Relaxed structures from a DFT study of the gas-phase abstraction Ni(dmap)2 + H → Ni(CH3N(CH3)CH2C(CH3)O)(dmap) + H2; dmap: 1-dimethylamino-2-propoxide

They can include metastable forms and fragments. Learned potentials proposed many of the starting structures.

A free molecule (10 C, 23 H, 2 N, 1 Ni and 2 O atoms, doublet), relaxed in ωB97X-D3(BJ):
38
pbc="F F F"
Ni -0.022 -0.017 0.089
C 0.975 3.517 -1.75
H 1.467 3.291 -2.709
H 0.428 4.471 -1.853
H 1.763 3.639 -0.988
C 0.056 2.352 -1.364
H -0.736 2.299 -2.154
O 0.747 1.166 -1.256
C -0.654 2.683 -0.035
H 0.121 2.936 0.706
H -1.34 3.551 -0.131
N -1.382 1.51 0.488
C -1.728 1.681 1.897
H -2.417 2.535 2.052
H -0.813 1.855 2.481
H -2.21 0.765 2.27
C -2.587 1.232 -0.296
H -3.075 0.327 0.096
H -3.305 2.076 -0.25
H -2.313 1.052 -1.344
C -0.575 -3.852 2.059
H 0.251 -4.248 2.671
H -1.454 -3.652 2.685
H -0.827 -4.627 1.315
C -0.15 -2.606 1.331
O -0.864 -1.619 1.27
C 1.231 -2.596 0.693
H 1.927 -2.358 1.516
H 1.498 -3.612 0.337
N 1.332 -1.578 -0.336
C 0.836 -2.06 -1.63
H -0.188 -2.446 -1.516
H 1.483 -2.864 -2.037
H 0.807 -1.207 -2.321
C 2.681 -1.018 -0.475
H 2.615 -0.162 -1.16
H 3.4 -1.773 -0.85
H 3.021 -0.644 0.501

A free molecule (10 C, 23 H, 2 N, 1 Ni and 2 O atoms, quartet), relaxed in ωB97X-D3(BJ):
38
pbc="F F F"
Ni 0.031 -0.001 0.066
C -0.364 3.158 -2.435
H 0.055 3.786 -1.632
H 0.403 3.048 -3.216
H -1.235 3.676 -2.872
C -0.741 1.786 -1.882
H -1.15 1.185 -2.724
O 0.376 1.144 -1.339
C -1.833 1.917 -0.808
H -1.513 2.687 -0.088
H -2.806 2.231 -1.236
N -1.963 0.652 -0.066
C -2.596 0.826 1.243
H -2.038 1.572 1.826
H -3.646 1.164 1.144
H -2.565 -0.132 1.781
C -2.669 -0.378 -0.838
H -2.168 -0.531 -1.803
H -2.637 -1.322 -0.277
H -3.721 -0.087 -1.022
C 0.462 -3.334 2.481
H 1.353 -3.979 2.561
H -0.396 -3.96 2.186
H 0.241 -2.943 3.498
C 0.668 -2.231 1.491
O -0.41 -1.501 1.145
C 1.966 -1.469 1.493
H 2.846 -2.137 1.555
H 2.014 -0.78 2.364
N 2.023 -0.619 0.283
C 2.309 -1.415 -0.917
H 2.18 -0.781 -1.805
H 1.603 -2.257 -0.962
H 3.34 -1.816 -0.889
C 2.969 0.491 0.4
H 4.01 0.128 0.496
H 2.723 1.094 1.287
H 2.879 1.128 -0.49

The reactants' complex (10 C, 25 H, 2 N, 1 Ni and 2 O atoms, doublet), relaxed in ωB97X-D3(BJ):
40
pbc="F F F"
Ni -0.003 0.134 0.133
C 1.002 3.359 -1.827
H 0.271 3.552 -2.625
H 1.947 3.864 -2.09
H 0.614 3.797 -0.893
C 1.195 1.854 -1.651
H 1.571 1.448 -2.617
O -0.011 1.218 -1.336
C 2.252 1.571 -0.571
H 3.28 1.758 -0.943
H 2.071 2.242 0.282
N 2.109 0.198 -0.068
C 2.496 -0.81 -1.056
H 3.572 -0.74 -1.309
H 1.905 -0.679 -1.973
H 2.29 -1.809 -0.644
C 2.812 -0.008 1.197
H 2.581 -1.013 1.575
H 2.449 0.72 1.935
H 3.906 0.109 1.074
C -1.168 -2.817 2.661
H -2.16 -3.137 3.02
H -0.745 -3.617 2.031
H -0.508 -2.683 3.531
C -1.25 -1.516 1.869
H -1.681 -0.737 2.535
O 0.025 -1.138 1.436
C -2.161 -1.667 0.645
H -1.803 -2.532 0.066
H -3.219 -1.849 0.918
N -2.031 -0.473 -0.209
C -2.303 -0.752 -1.62
H -3.353 -1.068 -1.775
H -2.091 0.151 -2.206
H -1.637 -1.554 -1.971
C -2.865 0.637 0.258
H -2.618 1.536 -0.324
H -2.655 0.843 1.316
H -3.941 0.403 0.145
H -0.143 1.207 1.083
